Relaxed structures from a DFT study of these cases:
- MoOF4 adsorbed on a full inhibitor layer of butanethiol (bound by BuSH → C4H9* + S* + ½ H2; 2.7 per nm²) on bare W(110)
- the reaction MoOF4 → MoF4* + O* at a full inhibitor layer of butanethiol (bound by BuSH → C4H9* + S* + ½ H2; 2.7 per nm²) on bare W(110)
- MoOF4 adsorbed on a full inhibitor layer of butanethiol (bound by BuSH → C4H9* + S* + ½ H2; 2.7 per nm²), less one molecule per cell, on bare W(110)
- the reaction MoOF4 → MoF4* + O* at a full inhibitor layer of butanethiol (bound by BuSH → C4H9* + S* + ½ H2; 2.7 per nm²), less one molecule per cell, on bare W(110)

They can include metastable forms and reference structures, such as a clean host or a free molecule. Learned potentials proposed many of the starting structures, and made any amorphous part.

A slab (C16F4H36MoOS4W84), relaxed in r2SCAN+rVV10 with the first 42 atoms held:
146
Lattice="12.9382 0 0 -5.9863 11.47 0 0 0 27.5" pbc="T T F"
W 3.862 0.273 6
W 11.586 0.819 6
W 6.373 1.365 6
W 1.159 1.912 6
W 8.883 2.458 6
W 3.669 3.004 6
W -1.545 3.55 6
W 6.179 4.096 6
W 0.965 4.643 6
W 8.69 5.189 6
W 3.476 5.735 6
W -1.738 6.281 6
W 5.986 6.827 6
W 0.772 7.374 6
W 8.497 7.92 6
W 3.283 8.466 6
W -1.931 9.012 6
W 5.793 9.558 6
W 0.579 10.104 6
W -4.635 10.651 6
W 3.09 11.197 6
W 0 0 8.235
W 7.724 0.546 8.235
W 2.51 1.092 8.235
W 10.235 1.639 8.235
W 5.021 2.185 8.235
W -0.193 2.731 8.235
W 7.531 3.277 8.235
W 2.317 3.823 8.235
W 10.042 4.37 8.235
W 4.828 4.916 8.235
W -0.386 5.462 8.235
W 7.338 6.008 8.235
W 2.124 6.554 8.235
W -3.09 7.101 8.235
W 4.635 7.647 8.235
W -0.579 8.193 8.235
W 7.145 8.739 8.235
W 1.931 9.285 8.235
W -3.283 9.832 8.235
W 4.441 10.378 8.235
W -0.772 10.924 8.235
W 6.364 1.357 10.447
W -1.538 3.568 10.43
W 5.977 6.827 10.449
W 3.262 8.468 10.422
W 3.862 0.269 10.459
W 11.59 0.826 10.48
W 1.158 1.906 10.47
W 8.902 2.457 10.472
W 3.676 3.002 10.491
W 6.188 4.107 10.487
W 0.994 4.653 10.462
W 8.71 5.183 10.469
W 3.483 5.732 10.5
W -1.72 6.29 10.497
W 0.774 7.386 10.509
W 8.478 7.928 10.47
W -1.941 9.011 10.474
W 5.802 9.572 10.474
W 0.569 10.082 10.462
W -4.638 10.661 10.513
W 3.086 11.195 10.475
W 7.772 0.551 12.611
W -0.178 2.779 12.584
W 7.521 3.199 12.61
W -3.097 7.148 12.631
W 4.604 7.761 12.587
W 7.116 8.665 12.644
W 4.438 10.411 12.633
W -0.816 10.942 12.562
W 2.608 1.128 12.679
W 10.275 1.662 12.686
W 5.059 2.193 12.721
W 2.329 3.855 12.676
W 10.036 4.368 12.711
W 4.784 4.95 12.675
W -0.31 5.459 12.679
W 7.412 5.962 12.693
W -3.358 9.766 12.745
W 2.14 6.578 12.773
W -0.635 8.268 12.802
W 1.913 9.256 12.755
W -5.938 11.456 12.751
C 9.472 0.381 14.345
C 4.425 0.844 14.397
S 0.913 1.658 14.37
S 8.264 4.473 14.445
C 3.061 4.964 14.422
S -1.924 5.956 14.355
S 5.905 6.872 14.355
C -5.017 9.871 14.425
H 8.395 0.245 14.627
H 10.659 2.273 14.593
H 5.656 2.711 14.602
H 4.185 5.012 14.635
H 2.794 6.055 14.623
H -1.09 11.304 14.62
H 3.376 0.716 14.739
O 1.815 9.652 14.66
H 7.309 10.767 14.723
H 3.922 10.853 14.664
F -0.68 8.583 14.847
H 7.27 9.046 14.792
H -2.776 9.764 14.757
C 10.048 1.492 15.201
C 5.11 1.907 15.239
Mo 1.245 7.948 15.156
C -3.767 9.86 15.313
H 2.573 3.16 15.53
H 6.866 0.746 15.621
H 9.233 2.113 15.583
C 2.501 4.241 15.669
H 1.437 4.475 15.74
H 4.365 2.49 15.78
H -3.776 7.767 15.784
H -3.681 10.825 15.824
H 11.785 0.448 15.903
F 2.943 7.5 15.889
F 0.453 6.461 16.057
C 6.171 1.369 16.191
C 10.984 1.065 16.322
C -3.795 8.717 16.329
H -0.83 2.921 16.385
H 6.744 2.211 16.594
H 8.174 8.763 16.838
H 4.273 4.432 16.891
H -1.687 8.716 16.897
F 0.962 8.842 16.857
H -0.95 11.138 16.921
H 10.416 0.422 17.003
C 3.192 4.609 16.98
C 11.559 2.263 17.063
H 3.067 5.675 17.17
C 5.561 0.541 17.313
C -2.674 8.775 17.355
H 10.764 2.855 17.524
H 4.859 1.135 17.905
H -0.694 1.949 17.851
H 2.721 2.718 17.947
H -2.727 9.699 17.936
H 6.337 0.16 17.976
C 2.616 3.792 18.129
H -2.759 7.942 18.054
H 1.552 4.004 18.251
H 3.114 4.023 19.073

A slab (C16F4H36MoOS4W84), relaxed in r2SCAN+rVV10 with the first 42 atoms held:
146
Lattice="12.9382 0 0 -5.9863 11.47 0 0 0 27.5" pbc="T T F"
W 3.862 0.273 6
W 11.586 0.819 6
W 6.373 1.365 6
W 1.159 1.912 6
W 8.883 2.458 6
W 3.669 3.004 6
W -1.545 3.55 6
W 6.179 4.096 6
W 0.965 4.643 6
W 8.69 5.189 6
W 3.476 5.735 6
W -1.738 6.281 6
W 5.986 6.827 6
W 0.772 7.374 6
W 8.497 7.92 6
W 3.283 8.466 6
W -1.931 9.012 6
W 5.793 9.558 6
W 0.579 10.104 6
W -4.635 10.651 6
W 3.09 11.197 6
W 0 0 8.235
W 7.724 0.546 8.235
W 2.51 1.092 8.235
W 10.235 1.639 8.235
W 5.021 2.185 8.235
W -0.193 2.731 8.235
W 7.531 3.277 8.235
W 2.317 3.823 8.235
W 10.042 4.37 8.235
W 4.828 4.916 8.235
W -0.386 5.462 8.235
W 7.338 6.008 8.235
W 2.124 6.554 8.235
W -3.09 7.101 8.235
W 4.635 7.647 8.235
W -0.579 8.193 8.235
W 7.145 8.739 8.235
W 1.931 9.285 8.235
W -3.283 9.832 8.235
W 4.441 10.378 8.235
W -0.772 10.924 8.235
W 3.861 0.273 10.45
W -1.547 3.563 10.422
W 0.993 4.64 10.446
W 3.275 8.47 10.404
W 11.586 0.824 10.486
W 6.369 1.349 10.48
W 1.155 1.907 10.468
W 8.904 2.461 10.479
W 3.678 2.998 10.498
W 6.186 4.104 10.494
W 8.707 5.182 10.473
W 3.478 5.728 10.495
W -1.73 6.284 10.477
W 5.973 6.826 10.455
W 0.767 7.387 10.491
W 8.473 7.927 10.469
W -1.938 9.009 10.498
W 5.799 9.577 10.48
W 0.556 10.099 10.458
W -4.637 10.664 10.515
W 3.082 11.195 10.494
W -0.189 2.777 12.574
W 7.537 3.197 12.625
W -0.33 5.436 12.618
W -3.118 7.154 12.627
W 4.604 7.752 12.599
W 7.12 8.689 12.638
W 4.438 10.396 12.648
W -0.813 10.901 12.628
W 0.061 0.009 12.75
W 7.807 0.551 12.682
W 2.638 1.102 12.669
W 10.272 1.65 12.699
W 5.054 2.197 12.725
W 2.305 3.838 12.707
W 10.046 4.378 12.717
W 4.776 4.951 12.674
W 7.408 5.974 12.704
W 2.156 6.516 12.679
W 1.934 9.186 12.679
W -3.333 9.789 12.74
W -0.666 8.163 12.788
O 0.886 10.598 13.855
C 9.546 0.385 14.431
S 0.991 1.754 14.358
S -1.815 6.101 14.357
S 5.86 6.797 14.365
C -5.062 9.892 14.434
C 4.38 0.956 14.487
H 5.599 2.857 14.531
S 8.301 4.491 14.455
C 2.937 5.032 14.472
H 10.762 2.265 14.604
H 2.723 6.158 14.584
H 4.059 5.051 14.668
H 7.268 10.796 14.725
H 4.027 10.865 14.723
H 8.497 0.285 14.776
H 3.327 0.847 14.807
H 7.224 9.078 14.818
H -2.81 9.809 14.758
H -1.147 11.461 14.795
F -0.594 8.77 14.85
Mo 1.424 8.855 15.106
C 10.156 1.515 15.242
C 5.018 2.118 15.225
C -3.804 9.898 15.311
H 9.354 2.148 15.63
H 4.242 2.757 15.648
H 6.797 1.086 15.839
H 2.395 3.4 15.825
C 2.356 4.493 15.798
H 1.295 4.76 15.822
H -3.797 7.81 15.807
F 3.174 8.76 15.815
H -3.722 10.868 15.812
H 11.911 0.489 15.929
F 1.092 7.174 15.879
C 6.048 1.743 16.284
C -3.814 8.767 16.339
F 1.224 10.295 16.347
C 11.105 1.095 16.355
H -0.731 2.962 16.418
H 6.562 2.654 16.606
H -1.702 8.803 16.843
H 8.165 8.814 16.866
H 10.548 0.441 17.034
H 4.122 4.748 17.002
C 3.067 5.053 17.025
H 3.06 6.146 16.976
C 11.672 2.295 17.099
H 4.91 0.121 17.166
C -2.671 8.853 17.338
C 5.396 1.049 17.472
H 10.874 2.874 17.571
H 4.649 1.695 17.943
H -0.569 1.984 17.879
H -2.719 9.786 17.905
H -2.724 8.03 18.052
H 6.144 0.785 18.22
C 2.414 4.578 18.314
H 2.413 3.486 18.378
H 1.375 4.914 18.362
H 2.932 4.965 19.193

A slab (C16H36S4W84), relaxed in r2SCAN+rVV10 with the first 42 atoms held:
140
Lattice="12.9382 0 0 -5.9863 11.47 0 0 0 25" pbc="T T F"
W 3.862 0.273 6
W 11.586 0.819 6
W 6.373 1.365 6
W 1.159 1.912 6
W 8.883 2.458 6
W 3.669 3.004 6
W -1.545 3.55 6
W 6.179 4.096 6
W 0.965 4.643 6
W 8.69 5.189 6
W 3.476 5.735 6
W -1.738 6.281 6
W 5.986 6.827 6
W 0.772 7.374 6
W 8.497 7.92 6
W 3.283 8.466 6
W -1.931 9.012 6
W 5.793 9.558 6
W 0.579 10.104 6
W -4.635 10.651 6
W 3.09 11.197 6
W 0 0 8.235
W 7.724 0.546 8.235
W 2.51 1.092 8.235
W 10.235 1.639 8.235
W 5.021 2.185 8.235
W -0.193 2.731 8.235
W 7.531 3.277 8.235
W 2.317 3.823 8.235
W 10.042 4.37 8.235
W 4.828 4.916 8.235
W -0.386 5.462 8.235
W 7.338 6.008 8.235
W 2.124 6.554 8.235
W -3.09 7.101 8.235
W 4.635 7.647 8.235
W -0.579 8.193 8.235
W 7.145 8.739 8.235
W 1.931 9.285 8.235
W -3.283 9.832 8.235
W 4.441 10.378 8.235
W -0.772 10.924 8.235
W -1.547 3.554 10.406
W 3.879 0.263 10.465
W 11.592 0.822 10.485
W 6.372 1.355 10.462
W 1.166 1.909 10.472
W 8.882 2.453 10.475
W 3.667 2.978 10.482
W 6.185 4.105 10.489
W 0.979 4.634 10.475
W 8.697 5.196 10.47
W 3.463 5.726 10.498
W -1.742 6.287 10.489
W 5.969 6.835 10.455
W 0.764 7.367 10.47
W 8.484 7.923 10.474
W 3.266 8.47 10.457
W -1.941 9.012 10.489
W 5.792 9.574 10.478
W 0.586 10.097 10.457
W -4.63 10.671 10.512
W 3.103 11.206 10.473
W 7.776 0.513 12.637
W -0.231 2.792 12.586
W 7.54 3.227 12.633
W 10.032 4.328 12.618
W 4.796 4.878 12.608
W -0.445 5.452 12.647
W 7.153 8.745 12.608
W 1.917 9.199 12.594
W -0.772 10.926 12.631
W 0.069 0.034 12.744
W 2.623 1.107 12.671
W 10.259 1.625 12.685
W 5.065 2.206 12.721
W 7.352 6.051 12.707
W 2.126 6.524 12.676
W -3.107 7.128 12.695
W 4.639 7.697 12.667
W -0.561 8.254 12.676
W -3.325 9.798 12.733
W 4.439 10.372 12.652
W 2.282 3.873 12.773
C 9.449 0.328 14.362
C 4.395 0.911 14.428
S 1.044 1.873 14.375
S 8.453 4.618 14.413
S 5.584 6.312 14.409
S -1.419 6.83 14.418
C -5.072 9.888 14.428
H 8.348 0.188 14.623
H 10.601 2.234 14.626
H 5.527 2.857 14.576
H 2.418 6.323 14.645
H 3.345 0.749 14.744
C 2.35 5.171 14.682
H -2.816 9.808 14.736
H 3.91 10.808 14.688
H 7.247 10.781 14.732
H -1.086 11.403 14.699
H 7.217 9.043 14.774
H 3.34 5.001 15.122
C 10.011 1.447 15.229
C 4.993 2.057 15.231
H 0.308 4.712 15.304
C -3.812 9.891 15.297
H 9.188 2.05 15.624
H 6.812 1.066 15.741
H 4.186 2.637 15.687
C 1.287 4.905 15.758
H -3.869 7.805 15.793
H -3.728 10.86 15.8
H 11.78 0.438 15.887
H 0.913 6.969 16.189
C 10.963 1.014 16.333
C 6.044 1.653 16.256
H 1.553 3.987 16.296
C -3.793 8.76 16.322
H -0.888 2.883 16.438
H 6.537 2.556 16.63
H -1.643 8.741 16.604
C 1.144 6.055 16.751
H 8.242 8.852 16.936
H 10.424 0.333 17.002
H -0.988 11.393 17.047
C 11.513 2.204 17.105
H 2.106 6.232 17.247
C -2.556 8.789 17.204
H -0.91 5.648 17.286
C 5.447 0.852 17.405
H 10.709 2.772 17.578
C 0.054 5.795 17.781
H -2.523 9.701 17.806
H 4.671 1.423 17.921
H -0.731 1.887 17.885
H -2.542 7.937 17.886
H 6.212 0.588 18.136
H 0.267 4.896 18.365
H -0.051 6.631 18.475

A slab (C16F4H36MoOS4W84), relaxed in r2SCAN+rVV10 with the first 42 atoms held:
146
Lattice="12.9382 0 0 -5.9863 11.47 0 0 0 27.5" pbc="T T F"
W 3.862 0.273 6
W 11.586 0.819 6
W 6.373 1.365 6
W 1.159 1.912 6
W 8.883 2.458 6
W 3.669 3.004 6
W -1.545 3.55 6
W 6.179 4.096 6
W 0.965 4.643 6
W 8.69 5.189 6
W 3.476 5.735 6
W -1.738 6.281 6
W 5.986 6.827 6
W 0.772 7.374 6
W 8.497 7.92 6
W 3.283 8.466 6
W -1.931 9.012 6
W 5.793 9.558 6
W 0.579 10.104 6
W -4.635 10.651 6
W 3.09 11.197 6
W 0 0 8.235
W 7.724 0.546 8.235
W 2.51 1.092 8.235
W 10.235 1.639 8.235
W 5.021 2.185 8.235
W -0.193 2.731 8.235
W 7.531 3.277 8.235
W 2.317 3.823 8.235
W 10.042 4.37 8.235
W 4.828 4.916 8.235
W -0.386 5.462 8.235
W 7.338 6.008 8.235
W 2.124 6.554 8.235
W -3.09 7.101 8.235
W 4.635 7.647 8.235
W -0.579 8.193 8.235
W 7.145 8.739 8.235
W 1.931 9.285 8.235
W -3.283 9.832 8.235
W 4.441 10.378 8.235
W -0.772 10.924 8.235
W -1.547 3.565 10.419
W 0.98 4.641 10.445
W 5.987 6.815 10.431
W 3.271 8.473 10.422
W 3.873 0.265 10.471
W 11.595 0.833 10.466
W 6.369 1.347 10.453
W 1.159 1.906 10.468
W 8.892 2.447 10.471
W 3.67 3 10.488
W 6.177 4.104 10.485
W 8.706 5.179 10.463
W 3.476 5.733 10.495
W -1.739 6.291 10.491
W 0.766 7.396 10.487
W 8.487 7.923 10.485
W -1.937 9.02 10.487
W 5.806 9.57 10.486
W 0.575 10.088 10.483
W -4.631 10.661 10.52
W 3.095 11.19 10.496
W -0.202 2.764 12.572
W 7.506 3.197 12.599
W -0.368 5.461 12.635
W 4.585 7.729 12.606
W 7.141 8.662 12.63
W -0.78 10.953 12.632
W 7.779 0.511 12.657
W 2.635 1.126 12.678
W 10.265 1.658 12.688
W 5.054 2.204 12.71
W 2.295 3.855 12.706
W 10 4.334 12.694
W 4.764 4.981 12.668
W 7.381 5.966 12.685
W 2.079 6.47 12.668
W -3.088 7.128 12.658
W 4.507 10.463 12.658
W 0.054 0.001 12.757
W -0.611 8.293 12.764
W 1.941 9.2 12.796
W -3.338 9.772 12.759
O 3.729 9.068 13.851
C 9.409 0.489 14.426
C 4.378 0.975 14.444
S 0.964 1.743 14.363
S 8.23 4.479 14.43
S -1.942 5.798 14.364
S 5.906 6.802 14.373
C -5.007 9.888 14.416
H 5.581 2.889 14.482
C 2.91 5.057 14.495
H 10.599 2.392 14.562
H 2.692 6.174 14.605
H 8.295 0.408 14.657
H 3.317 0.848 14.749
H 4.024 5.077 14.699
H 7.299 10.78 14.708
H 4.862 0.024 14.759
H 7.294 9.054 14.783
H -2.757 9.854 14.75
H 3.803 11.01 14.835
F -0.925 8.237 14.887
Mo 0.934 8.948 15.103
C 9.999 1.638 15.215
C 4.974 2.163 15.179
C -3.758 9.913 15.304
H 4.17 2.803 15.539
H 9.204 2.29 15.586
H 2.324 3.4 15.804
C 2.305 4.493 15.801
H 1.249 4.778 15.822
H -3.571 7.833 15.811
H -3.7 10.885 15.804
H 11.748 0.609 15.901
F 1.313 7.275 15.87
F 0.017 10.432 15.85
H 6.715 1.167 15.958
F 2.443 9.633 16.011
C 10.961 1.242 16.324
C 5.965 1.881 16.303
H -0.842 3.09 16.297
C -3.735 8.781 16.333
H 6.488 2.813 16.539
H 8.207 8.723 16.786
H 10.41 0.621 17.038
C 11.563 2.458 17.013
H 4.057 4.666 17.041
H 3.037 6.096 17.033
H -1.696 9.119 16.995
C 3.012 5.003 17.053
H 4.705 0.433 17.311
C -2.692 8.994 17.418
C 5.25 1.35 17.538
H 10.785 3.069 17.477
H -0.667 2.165 17.79
H 4.543 2.089 17.925
H -2.921 9.886 18.008
H -2.665 8.143 18.099
H 5.964 1.12 18.33
C 2.32 4.516 18.318
H 2.284 3.424 18.354
H 1.291 4.882 18.356
H 2.834 4.864 19.216

A slab (C16F4H36MoOS4W84), relaxed in r2SCAN+rVV10 with the first 42 atoms held:
146
Lattice="12.9382 0 0 -5.9863 11.47 0 0 0 27.5" pbc="T T F"
W 3.862 0.273 6
W 11.586 0.819 6
W 6.373 1.365 6
W 1.159 1.912 6
W 8.883 2.458 6
W 3.669 3.004 6
W -1.545 3.55 6
W 6.179 4.096 6
W 0.965 4.643 6
W 8.69 5.189 6
W 3.476 5.735 6
W -1.738 6.281 6
W 5.986 6.827 6
W 0.772 7.374 6
W 8.497 7.92 6
W 3.283 8.466 6
W -1.931 9.012 6
W 5.793 9.558 6
W 0.579 10.104 6
W -4.635 10.651 6
W 3.09 11.197 6
W 0 0 8.235
W 7.724 0.546 8.235
W 2.51 1.092 8.235
W 10.235 1.639 8.235
W 5.021 2.185 8.235
W -0.193 2.731 8.235
W 7.531 3.277 8.235
W 2.317 3.823 8.235
W 10.042 4.37 8.235
W 4.828 4.916 8.235
W -0.386 5.462 8.235
W 7.338 6.008 8.235
W 2.124 6.554 8.235
W -3.09 7.101 8.235
W 4.635 7.647 8.235
W -0.579 8.193 8.235
W 7.145 8.739 8.235
W 1.931 9.285 8.235
W -3.283 9.832 8.235
W 4.441 10.378 8.235
W -0.772 10.924 8.235
W -1.546 3.566 10.416
W 0.981 4.641 10.444
W 5.989 6.815 10.432
W 3.274 8.472 10.427
W 3.872 0.262 10.475
W 11.593 0.828 10.469
W 6.366 1.347 10.456
W 1.158 1.905 10.467
W 8.89 2.447 10.469
W 3.668 2.998 10.489
W 6.177 4.105 10.486
W 8.707 5.18 10.466
W 3.478 5.735 10.493
W -1.738 6.291 10.492
W 0.766 7.396 10.484
W 8.491 7.923 10.486
W -1.934 9.021 10.489
W 5.804 9.569 10.487
W 0.574 10.091 10.481
W -4.631 10.662 10.52
W 3.095 11.19 10.496
W -0.2 2.762 12.571
W 7.502 3.196 12.597
W -0.371 5.457 12.634
W 2.085 6.464 12.649
W 4.596 7.733 12.627
W 7.145 8.676 12.623
W -0.784 10.945 12.648
W 7.773 0.512 12.658
W 2.627 1.124 12.681
W 10.269 1.659 12.677
W 5.047 2.206 12.71
W 2.291 3.854 12.705
W 9.999 4.33 12.691
W 4.763 4.975 12.669
W 7.381 5.977 12.69
W -3.078 7.13 12.663
W 4.488 10.445 12.673
W -0.586 8.286 12.771
W 1.926 9.219 12.777
W -3.326 9.77 12.763
W -5.938 11.468 12.755
O 3.697 9.041 13.883
C 9.425 0.5 14.399
C 4.357 0.984 14.434
S 0.947 1.728 14.366
S 8.229 4.476 14.426
S -1.949 5.778 14.365
S 5.849 6.698 14.384
C -5.01 9.872 14.42
H 5.552 2.9 14.491
C 2.871 5.064 14.495
H 8.312 0.431 14.641
H 10.639 2.38 14.566
H 2.664 6.183 14.595
H 3.293 0.855 14.734
H 3.981 5.073 14.706
H 7.311 10.767 14.721
H 4.832 0.031 14.751
H 7.281 9.039 14.779
H -2.758 9.771 14.762
H 3.813 11.016 14.805
F -0.783 8.117 14.883
Mo 0.961 9.079 15.112
C 10.022 1.634 15.207
C 4.955 2.162 15.182
C -3.76 9.87 15.309
H 9.23 2.289 15.579
H 4.153 2.797 15.556
H 2.226 3.421 15.791
C 2.249 4.514 15.799
H 1.204 4.839 15.828
H -3.734 7.783 15.818
H -3.673 10.841 15.807
H 11.748 0.571 15.9
H 6.671 1.109 15.943
F 1.539 7.47 15.888
F -0.206 10.376 15.862
F 2.322 9.992 16.048
C 10.96 1.202 16.323
C 5.952 1.853 16.294
C -3.794 8.743 16.343
H -0.824 3.039 16.365
H 6.514 2.766 16.517
H 8.16 8.776 16.825
H 10.388 0.57 17.011
H 4.016 4.612 17.024
H -1.715 8.779 16.958
C 11.562 2.394 17.054
C 2.981 4.979 17.054
H 3.04 6.07 17.055
H 4.643 0.468 17.327
C -2.707 8.853 17.398
C 5.237 1.357 17.544
H 10.78 2.999 17.519
H -0.688 2.073 17.837
H 4.573 2.129 17.943
H -2.771 9.808 17.927
H -2.812 8.058 18.138
H 5.954 1.091 18.321
H 2.212 3.396 18.324
C 2.288 4.487 18.316
H 1.274 4.888 18.38
H 2.827 4.791 19.215

A slab (C12F4H27MoOS3W84), relaxed in r2SCAN+rVV10 with the first 42 atoms held:
132
Lattice="12.9382 0 0 -5.9863 11.47 0 0 0 25" pbc="T T F"
W 3.862 0.273 6
W 11.586 0.819 6
W 6.373 1.365 6
W 1.159 1.912 6
W 8.883 2.458 6
W 3.669 3.004 6
W -1.545 3.55 6
W 6.179 4.096 6
W 0.965 4.643 6
W 8.69 5.189 6
W 3.476 5.735 6
W -1.738 6.281 6
W 5.986 6.827 6
W 0.772 7.374 6
W 8.497 7.92 6
W 3.283 8.466 6
W -1.931 9.012 6
W 5.793 9.558 6
W 0.579 10.104 6
W -4.635 10.651 6
W 3.09 11.197 6
W 0 0 8.235
W 7.724 0.546 8.235
W 2.51 1.092 8.235
W 10.235 1.639 8.235
W 5.021 2.185 8.235
W -0.193 2.731 8.235
W 7.531 3.277 8.235
W 2.317 3.823 8.235
W 10.042 4.37 8.235
W 4.828 4.916 8.235
W -0.386 5.462 8.235
W 7.338 6.008 8.235
W 2.124 6.554 8.235
W -3.09 7.101 8.235
W 4.635 7.647 8.235
W -0.579 8.193 8.235
W 7.145 8.739 8.235
W 1.931 9.285 8.235
W -3.283 9.832 8.235
W 4.441 10.378 8.235
W -0.772 10.924 8.235
W 3.882 0.249 10.444
W -1.549 3.548 10.412
W 5.969 6.831 10.434
W 11.587 0.823 10.475
W 6.372 1.367 10.501
W 1.156 1.9 10.454
W 8.871 2.448 10.487
W 3.658 3.01 10.466
W 6.166 4.092 10.517
W 0.973 4.641 10.471
W 8.682 5.196 10.478
W 3.476 5.744 10.476
W -1.743 6.286 10.504
W 0.78 7.378 10.486
W 8.5 7.928 10.482
W 3.283 8.466 10.469
W -1.934 9.005 10.499
W 5.808 9.563 10.464
W 0.596 10.129 10.469
W -4.635 10.656 10.482
W 3.106 11.201 10.472
W 2.535 1.08 12.571
W -0.272 2.795 12.6
W 2.311 3.826 12.61
W 10.05 4.299 12.596
W 7.311 6.106 12.615
W 4.65 7.657 12.646
W -0.538 8.24 12.644
W 7.134 8.73 12.622
W 1.938 9.233 12.622
W 4.476 10.435 12.615
W 0.041 0.025 12.712
W 10.243 1.635 12.705
W 4.932 2.159 12.671
W 4.858 4.883 12.703
W -0.411 5.466 12.662
W 2.16 6.526 12.717
W -3.309 9.839 12.723
W -0.76 10.904 12.728
W 7.74 0.579 12.774
W 7.553 3.31 12.779
W -3.111 7.054 12.763
O 5.837 3.486 13.958
S 1.216 2.048 14.317
C 9.588 0.262 14.391
S 8.649 5.142 14.362
S -1.294 6.886 14.437
C 2.912 7.852 14.378
C -4.999 9.954 14.382
H 10.65 2.224 14.631
H 1.836 5.87 14.567
H -2.727 9.98 14.62
H 8.539 0.041 14.721
H 3.998 7.981 14.677
H 2.44 8.844 14.661
H -5.652 10.835 14.676
H 4.137 10.76 14.655
F -0.718 11.091 14.742
F 4.372 1.828 14.831
H 7.337 9.083 14.764
Mo 6.362 1.55 14.908
C 10.138 1.394 15.248
C 2.299 6.74 15.207
C -3.719 10.067 15.208
H 4.193 5.811 15.569
H -3.628 11.081 15.606
H 9.309 1.93 15.711
H 1.407 7.098 15.728
H 12.008 0.488 15.794
F 7.372 2.804 15.91
H 2.518 4.015 15.935
H -3.657 8.028 15.879
C 3.277 6.029 16.134
F 7.124 0.345 16.17
C 11.174 0.999 16.287
C -3.586 9.029 16.317
H -0.806 2.939 16.385
H -1.422 9.091 16.425
C 2.714 4.747 16.724
H 3.556 6.732 16.926
H 10.71 0.273 16.964
H -4.444 9.146 16.988
C 11.679 2.209 17.06
C -2.284 9.189 17.088
H 1.777 4.929 17.256
H 3.421 4.295 17.421
H 10.857 2.702 17.583
H -2.225 10.173 17.558
H -0.508 1.923 17.797
H -2.2 8.433 17.87

A slab (C12F4H27MoOS3W84), relaxed in r2SCAN+rVV10 with the first 42 atoms held:
132
Lattice="12.9382 0 0 -5.9863 11.47 0 0 0 25" pbc="T T F"
W 3.862 0.273 6
W 11.586 0.819 6
W 6.373 1.365 6
W 1.159 1.912 6
W 8.883 2.458 6
W 3.669 3.004 6
W -1.545 3.55 6
W 6.179 4.096 6
W 0.965 4.643 6
W 8.69 5.189 6
W 3.476 5.735 6
W -1.738 6.281 6
W 5.986 6.827 6
W 0.772 7.374 6
W 8.497 7.92 6
W 3.283 8.466 6
W -1.931 9.012 6
W 5.793 9.558 6
W 0.579 10.104 6
W -4.635 10.651 6
W 3.09 11.197 6
W 0 0 8.235
W 7.724 0.546 8.235
W 2.51 1.092 8.235
W 10.235 1.639 8.235
W 5.021 2.185 8.235
W -0.193 2.731 8.235
W 7.531 3.277 8.235
W 2.317 3.823 8.235
W 10.042 4.37 8.235
W 4.828 4.916 8.235
W -0.386 5.462 8.235
W 7.338 6.008 8.235
W 2.124 6.554 8.235
W -3.09 7.101 8.235
W 4.635 7.647 8.235
W -0.579 8.193 8.235
W 7.145 8.739 8.235
W 1.931 9.285 8.235
W -3.283 9.832 8.235
W 4.441 10.378 8.235
W -0.772 10.924 8.235
W 3.894 0.259 10.447
W -1.549 3.548 10.423
W 5.964 6.818 10.434
W 11.603 0.822 10.472
W 6.389 1.362 10.472
W 1.164 1.911 10.462
W 8.873 2.447 10.495
W 3.652 3.02 10.463
W 6.176 4.084 10.503
W 0.958 4.641 10.471
W 8.673 5.186 10.496
W 3.462 5.733 10.501
W -1.755 6.28 10.503
W 0.768 7.372 10.48
W 8.488 7.913 10.49
W 3.284 8.467 10.458
W -1.941 9.006 10.491
W 5.818 9.556 10.467
W 0.593 10.129 10.456
W -4.627 10.654 10.485
W 3.124 11.197 10.457
W 2.574 1.087 12.573
W 5.001 2.174 12.647
W -0.228 2.803 12.609
W 10.025 4.287 12.619
W -0.553 8.254 12.627
W 7.118 8.7 12.61
W 1.94 9.249 12.61
W 4.493 10.417 12.605
W 0.074 0.028 12.715
W 7.775 0.503 12.716
W 10.27 1.637 12.704
W 2.314 3.796 12.68
W 4.79 4.944 12.675
W -0.444 5.462 12.67
W 7.222 6.003 12.659
W 2.094 6.591 12.676
W 4.621 7.681 12.658
W -3.308 9.838 12.72
W -0.761 10.899 12.73
W 7.518 3.252 12.773
W -3.121 7.06 12.757
S 1.213 1.966 14.346
F 3.557 4.426 14.316
C 9.634 0.27 14.367
S 8.799 5.423 14.361
S -1.284 6.926 14.43
C 2.844 7.9 14.366
C -5.013 9.931 14.363
O 4.853 2.169 14.636
H 10.699 2.234 14.593
H 1.782 5.955 14.647
H 2.445 8.928 14.638
H 4.18 10.768 14.644
H 8.582 0.041 14.679
H 3.936 7.971 14.673
H 7.308 9.057 14.722
H -2.756 9.893 14.65
H 7.271 10.809 14.667
Mo 6.34 1.168 14.831
F -0.783 10.964 14.898
F 7.4 2.899 14.967
C 10.162 1.413 15.214
C 2.15 6.867 15.241
C -3.749 10.016 15.219
H 9.325 1.959 15.648
H 1.208 7.284 15.606
H -3.646 11.028 15.618
H 12.016 0.512 15.818
H -3.749 7.978 15.894
H 3.961 5.992 16.001
F 7.36 0.48 16.292
C 11.177 1.039 16.284
C -3.678 8.977 16.335
H -0.799 2.98 16.353
H 2.138 4.326 16.411
C 2.99 6.312 16.385
H -1.521 8.983 16.537
H 10.693 0.333 16.967
C 11.675 2.264 17.037
H -4.561 9.111 16.97
C 2.295 5.161 17.097
H 3.173 7.139 17.081
C -2.408 9.111 17.161
H 10.849 2.77 17.542
H 1.322 5.47 17.488
H -2.344 10.098 17.626
H -0.521 1.991 17.788
H 2.895 4.798 17.932
H -2.378 8.36 17.951
